Relaxed structures: P21/c Ca3WO6(010) on Cmce P(010)

1 cell of Ca3WO6(010) on 3 of P(010), with [100] along [10-1]; the film is strained by +2.4% and −1.8% in the plane and −0.4% along its normal. The learned potential PET-MAD placed the film on the substrate, for up to three pairs of terminations. DFT then relaxed up to 6 Å on each side of the interface, with the rest of the substrate held and the rest of the film rigid, and the same atoms of each slab alone.

The interface (21 Ca, 42 O, 60 P and 7 W atoms), relaxed in r2SCAN+rVV10:
130
Lattice="3.2871 4.4837 0 -6.5743 4.4837 0 0 0 60.48" pbc="T T F"
P -0.008 0.436 7.902
P -1.651 1.893 7.909
P -3.295 4.92 7.902
P -0.008 4.92 7.902
P -4.939 6.376 7.909
P -1.651 6.376 7.909
P -1.651 2.674 9.999
P 1.636 2.674 9.999
P -3.296 4.137 9.994
P -0.009 4.137 9.994
P -1.651 7.158 9.999
P -3.296 8.621 9.994
P 0 1.855 13.214
P -4.931 4.871 13.214
P -1.644 4.871 13.214
P 1.644 4.871 13.214
P -3.287 6.339 13.214
P 0 6.339 13.214
P -3.287 2.629 15.325
P 0 2.629 15.325
P -4.931 4.097 15.325
P -1.644 4.097 15.325
P 1.644 4.097 15.325
P -3.287 7.112 15.325
P 0 0.387 18.544
P -1.644 1.855 18.544
P -3.287 4.871 18.544
P 0 4.871 18.544
P -4.931 6.339 18.544
P -1.644 6.339 18.544
P -1.644 2.629 20.655
P 1.644 2.629 20.655
P -3.287 4.097 20.655
P 0 4.097 20.655
P -1.644 7.112 20.655
P -3.287 8.58 20.655
P 0 1.855 23.874
P -4.931 4.871 23.874
P -1.644 4.871 23.874
P 1.644 4.871 23.874
P -3.287 6.339 23.874
P 0 6.339 23.874
P -3.287 2.629 25.985
P 0 2.629 25.985
P -4.931 4.097 25.985
P -1.644 4.097 25.985
P 1.644 4.097 25.985
P -3.287 7.112 25.985
P 0.031 0.361 29.138
P -3.28 4.781 29.096
P -1.661 1.807 29.171
P -0.016 4.805 29.174
P -4.859 6.268 29.169
P -1.679 6.252 29.224
P -1.631 2.508 31.286
P 1.701 2.599 31.319
P -0.011 3.991 31.281
P -3.261 8.564 31.284
P -1.668 7.06 31.399
P -3.229 4.039 31.63
O -2.97 3.994 33.319
O -0.196 1.688 33.917
Ca -4.445 5.745 33.998
O 0.617 5.184 34.338
Ca -0.949 6.846 34.289
Ca -1.052 3.642 34.607
O -5.744 3.992 34.754
W 2.35 4.778 34.831
O 1.812 3.03 35.372
O -2.439 5.633 35.693
O -3.189 3.062 36.271
O -0.825 0.959 36.491
O -0.739 4.033 36.961
Ca -2.509 7.825 37.038
Ca 0.763 2.402 37.343
W -2.568 4.568 37.275
O -4.378 5.109 37.601
Ca 0.583 5.827 37.746
O -1.906 6.049 38.331
O 2.322 3.448 38.656
O -2.653 3.518 38.94
O -0.35 1.606 39.195
O 0.532 5.065 39.931
Ca -4.151 5.774 39.883
W 2.377 4.577 40.223
Ca -0.909 6.82 40.226
O -5.638 4.088 40.513
Ca -0.954 3.38 40.566
O 1.815 3.067 41.254
O -2.457 5.647 41.513
O -0.812 1.157 41.833
O -3.114 3.069 42.09
O -0.708 4.086 42.827
Ca -2.599 7.866 42.778
Ca 0.734 2.334 43.119
W -2.552 4.58 43.12
O -4.398 5.067 43.412
Ca 0.777 5.776 43.461
O -1.988 6.09 44.148
O 2.28 3.51 44.407
O -2.653 3.518 44.731
O -0.35 1.606 44.986
O 0.532 5.065 45.722
Ca -4.151 5.774 45.674
W 2.377 4.577 46.014
Ca -0.909 6.82 46.017
O -5.638 4.088 46.304
Ca -0.954 3.38 46.357
O 1.815 3.067 47.045
O -2.457 5.647 47.304
O -0.812 1.157 47.624
O -3.138 3.115 47.838
Ca -2.43 7.816 48.489
O -0.692 4.041 48.656
Ca 0.727 2.258 48.904
W -2.538 4.588 48.956
Ca 0.654 5.851 49.209
O -4.357 5.089 49.285
O 2.347 3.57 49.94
O -1.866 6.08 49.937
O -2.665 3.447 50.449
O -0.203 1.623 50.945
W 2.44 4.404 51.526
O 0.731 5.293 51.568
Ca -4.09 5.594 51.715
Ca -0.818 3.592 51.976
Ca -0.999 6.756 52.041
O -5.722 4.045 52.176
O 1.659 3.154 52.599
O -2.211 5.094 52.723

The strained slab of P21/c Ca3WO6(010) alone (21 Ca, 42 O and 7 W atoms), relaxed in r2SCAN+rVV10:
70
Lattice="3.2871 4.4837 0 -6.5743 4.4837 0 0 0 33.6" pbc="T T F"
O -2.899 4.202 7.211
O -0.175 1.686 7.343
O 0.625 5.246 7.751
Ca -4.285 5.723 7.919
Ca -0.814 7.028 7.878
Ca -1.03 3.71 8.228
O -5.832 4.007 8.32
W 2.326 4.904 8.398
O 1.703 3.202 9.011
O -2.435 5.856 9.467
O -0.867 1.249 9.985
O -3.225 3.212 9.981
O -0.743 4.211 10.644
Ca -2.477 7.933 10.698
Ca 0.748 2.561 11.027
W -2.565 4.718 10.964
O -4.411 5.257 11.256
Ca 0.613 5.977 11.431
O -1.955 6.19 12.072
O 2.314 3.629 12.309
O -2.657 3.663 12.62
O -0.355 1.752 12.876
O 0.528 5.211 13.611
Ca -4.155 5.919 13.564
W 2.373 4.722 13.903
Ca -0.913 6.966 13.906
Ca -0.958 3.526 14.246
O -5.643 4.233 14.193
O 1.811 3.212 14.935
O -2.461 5.792 15.193
O -0.816 1.302 15.514
O -3.118 3.214 15.77
O -0.712 4.232 16.508
Ca -2.603 8.012 16.458
Ca 0.73 2.479 16.799
W -2.556 4.725 16.8
O -4.402 5.212 17.093
Ca 0.772 5.921 17.141
O -1.992 6.235 17.828
O 2.276 3.656 18.087
O -2.657 3.663 18.411
O -0.355 1.752 18.667
O 0.528 5.211 19.403
Ca -4.155 5.919 19.355
W 2.373 4.722 19.694
Ca -0.913 6.966 19.697
Ca -0.958 3.526 20.038
O -5.643 4.233 19.984
O 1.811 3.212 20.726
O -2.461 5.792 20.984
O -0.816 1.302 21.305
O -3.142 3.261 21.518
Ca -2.434 7.962 22.169
O -0.696 4.186 22.336
Ca 0.722 2.404 22.585
W -2.542 4.734 22.637
Ca 0.65 5.996 22.889
O -4.361 5.234 22.966
O 2.343 3.715 23.62
O -1.871 6.226 23.617
O -2.669 3.593 24.13
O -0.207 1.768 24.625
W 2.436 4.55 25.206
O 0.727 5.439 25.248
Ca -4.095 5.739 25.395
Ca -0.822 3.737 25.656
Ca -1.003 6.901 25.721
O -5.726 4.191 25.857
O 1.655 3.299 26.279
O -2.215 5.24 26.403

The interface (21 Ca, 42 O, 60 P and 7 W atoms), relaxed in r2SCAN+rVV10:
130
Lattice="3.2871 4.4837 0 -6.5743 4.4837 0 0 0 60.48" pbc="T T F"
P -0.008 0.436 7.672
P -1.651 1.893 7.679
P -3.295 4.92 7.672
P -0.008 4.92 7.672
P -4.939 6.376 7.679
P -1.651 6.376 7.679
P -1.651 2.674 9.769
P 1.636 2.674 9.769
P -3.296 4.137 9.764
P -0.009 4.137 9.764
P -1.651 7.158 9.769
P -3.296 8.621 9.764
P 0 1.855 12.984
P -4.931 4.871 12.984
P -1.644 4.871 12.984
P 1.644 4.871 12.984
P -3.287 6.339 12.984
P 0 6.339 12.984
P -3.287 2.629 15.095
P 0 2.629 15.095
P -4.931 4.097 15.095
P -1.644 4.097 15.095
P 1.644 4.097 15.095
P -3.287 7.112 15.095
P 0 0.387 18.314
P -1.644 1.855 18.314
P -3.287 4.871 18.314
P 0 4.871 18.314
P -4.931 6.339 18.314
P -1.644 6.339 18.314
P -1.644 2.629 20.425
P 1.644 2.629 20.425
P -3.287 4.097 20.425
P 0 4.097 20.425
P -1.644 7.112 20.425
P -3.287 8.58 20.425
P 0 1.855 23.644
P -4.931 4.871 23.644
P -1.644 4.871 23.644
P 1.644 4.871 23.644
P -3.287 6.339 23.644
P 0 6.339 23.644
P -3.287 2.629 25.755
P 0 2.629 25.755
P -4.931 4.097 25.755
P -1.644 4.097 25.755
P 1.644 4.097 25.755
P -3.287 7.112 25.755
P -1.591 1.96 28.834
P -0.017 0.505 29.041
P -3.249 4.922 29.015
P 0.058 4.985 29.012
P -4.903 6.405 29.011
P -1.624 6.424 29.043
P -3.283 4.239 31.129
P 1.652 2.712 31.172
P 0.074 4.22 31.165
P -1.62 7.241 31.173
P -1.629 2.732 31.305
P -3.296 8.69 31.272
O -1.738 2.577 32.961
O -1.097 5.256 33.706
Ca 1.218 4.988 33.995
Ca -5.171 5.916 34.151
O -3.578 4.281 34.289
W -1.797 3.814 34.578
O 0.091 3.156 34.745
Ca -1.726 7.099 34.771
O 0.017 0.173 35.506
O -2.357 2.162 35.47
O -3.932 6.638 36.081
O -1.625 4.594 36.261
Ca -0.192 2.468 36.905
O -1.575 7.61 36.983
W -3.43 8.127 37.189
Ca -0.112 5.92 37.313
O 1.345 4.151 37.504
Ca -3.477 4.891 37.586
O 0.489 0.677 38.176
O -1.843 2.516 38.571
O -3.536 7.067 38.835
O -1.234 5.156 39.091
O -3.639 4.131 39.827
Ca 1.54 4.84 39.779
W -1.793 3.643 40.119
Ca -5.079 5.886 40.121
O 0.053 3.154 40.409
Ca -1.837 6.93 40.462
O -2.355 2.133 41.15
O -0.053 0.229 41.408
O -1.695 4.706 41.729
O -3.997 6.618 41.985
Ca -0.195 2.448 42.674
O -1.591 7.636 42.723
Ca -0.149 5.883 43.015
W -3.435 8.129 43.016
O 1.294 4.133 43.308
Ca -3.394 4.842 43.357
O 0.416 0.672 44.044
O -1.89 2.576 44.302
O -3.536 7.067 44.626
O -1.234 5.156 44.882
O -3.639 4.131 45.618
Ca 1.54 4.84 45.57
W -1.793 3.643 45.91
Ca -5.079 5.886 45.912
O 0.053 3.154 46.2
Ca -1.837 6.93 46.253
O -2.355 2.133 46.941
O -0.053 0.229 47.199
O -1.695 4.706 47.52
O -3.933 6.584 47.839
Ca -0.34 2.492 48.507
O -1.605 7.672 48.55
Ca -0.177 5.883 48.727
W -3.447 8.13 48.806
O 1.258 4.082 49.018
Ca -3.246 4.705 49.214
O 0.257 0.735 49.878
O -2.079 2.615 50.048
O -1.172 5.051 50.545
O -3.501 7.208 50.543
Ca 1.277 4.939 51.159
O -3.714 4.259 51.43
Ca -5.071 6.004 51.524
Ca -1.473 6.811 51.839
W -1.788 3.656 51.871
O 0.028 3.137 51.996
O -2.495 2.14 52.616
O -1.839 4.928 53.117

The strained slab of P21/c Ca3WO6(010) alone (21 Ca, 42 O and 7 W atoms), relaxed in r2SCAN+rVV10:
70
Lattice="3.2871 4.4837 0 -6.5743 4.4837 0 0 0 33.6" pbc="T T F"
O -1.756 2.372 6.71
O -1.089 5.146 7.218
O -3.615 4.151 7.854
W -1.803 3.632 7.97
Ca 1.167 4.961 7.967
Ca -5.098 5.778 8.267
O 0.123 3.033 8.411
Ca -1.583 6.831 8.662
O -0.081 0.077 9.26
O -2.411 2.227 9.284
O -1.518 4.671 9.786
O -3.861 6.554 9.932
Ca -0.338 2.574 10.612
O -1.564 7.667 10.803
W -3.431 8.121 11.007
Ca -0.129 5.883 11.096
O 1.308 4.103 11.266
Ca -3.274 4.806 11.304
O 0.365 0.706 11.953
O -1.889 2.544 12.333
O -3.545 7.056 12.614
O -1.243 5.145 12.87
O -3.648 4.12 13.606
Ca 1.531 4.829 13.558
W -1.803 3.632 13.897
Ca -5.088 5.876 13.9
O 0.043 3.143 14.187
Ca -1.847 6.919 14.241
O -2.364 2.122 14.929
O -0.062 0.218 15.187
O -1.704 4.696 15.508
O -4.006 6.607 15.764
Ca -0.204 2.438 16.452
O -1.601 7.625 16.502
Ca -0.158 5.873 16.794
W -3.445 8.118 16.794
O 1.284 4.122 17.087
Ca -3.403 4.831 17.135
O 0.407 0.661 17.822
O -1.9 2.565 18.081
O -3.545 7.056 18.405
O -1.243 5.145 18.661
Ca 1.531 4.829 19.349
O -3.648 4.12 19.397
W -1.803 3.632 19.688
Ca -5.088 5.876 19.691
O 0.043 3.143 19.978
Ca -1.847 6.919 20.032
O -2.364 2.122 20.72
O -0.062 0.218 20.978
O -1.704 4.696 21.299
O -3.943 6.573 21.618
Ca -0.349 2.481 22.285
O -1.615 7.662 22.329
Ca -0.186 5.872 22.505
W -3.456 8.12 22.584
O 1.248 4.071 22.796
Ca -3.255 4.694 22.993
O 0.248 0.725 23.657
O -2.089 2.604 23.826
O -1.181 5.04 24.323
O -3.51 7.198 24.322
Ca 1.268 4.929 24.938
O -3.724 4.249 25.208
Ca -5.081 5.993 25.303
W -1.797 3.645 25.65
Ca -1.483 6.801 25.618
O 0.019 3.127 25.774
O -2.505 2.129 26.395
O -1.849 4.918 26.896
